Relaxed structures: P63/mmc MoTe2(0001) on P-3m1 ZrS2(0001)

1 cell of MoTe2(0001) on 1 of ZrS2(0001), with [2-1-10] along [11-20]; the film is strained by +3.7% and +3.7% in the plane and −2.2% along its normal. The learned potential PET-MAD placed the film on the substrate, for up to three pairs of terminations. DFT then relaxed up to 6 Å on each side of the interface, with the rest of the substrate held and the rest of the film rigid, and the same atoms of each slab alone.

The interface (4 Mo, 8 S, 8 Te and 4 Zr atoms), relaxed in r2SCAN+rVV10:
24
Lattice="3.6779 0 0 -1.8389 3.1851 0 0 0 61.44" pbc="T T F"
S 1.838 1.054 6.954
Zr 1.835 3.173 8.393
S 0 2.119 9.826
S 1.839 1.062 12.749
Zr 0 0 14.189
S 0 2.123 15.63
S 1.839 1.062 18.605
Zr 0 0 20.046
S 0 2.123 21.486
S 1.852 1.085 24.383
Zr 0.012 0.024 25.816
S 0.011 2.149 27.265
Te 1.863 1.103 30.334
Mo 0.024 0.041 32.077
Te 1.863 1.104 33.819
Te 0.031 0.044 37.211
Mo 1.87 1.106 38.968
Te 0.03 0.043 40.725
Te 1.879 1.107 44.167
Mo 0.04 0.045 45.925
Te 1.878 1.105 47.682
Te 0.036 0.047 51.05
Mo 1.874 1.109 52.801
Te 0.036 0.046 54.552

The strained slab of P63/mmc MoTe2(0001) alone (4 Mo and 8 Te atoms), relaxed in r2SCAN+rVV10:
12
Lattice="3.6779 0 0 -1.8389 3.1851 0 0 0 38.4" pbc="T T F"
Te 1.875 1.113 7.066
Mo 0.036 0.052 8.812
Te 1.875 1.113 10.559
Te 0.032 0.053 13.968
Mo 1.871 1.114 15.725
Te 0.032 0.052 17.482
Te 1.881 1.115 20.924
Mo 0.042 0.053 22.682
Te 1.88 1.113 24.439
Te 0.037 0.055 27.807
Mo 1.875 1.118 29.558
Te 0.038 0.054 31.309
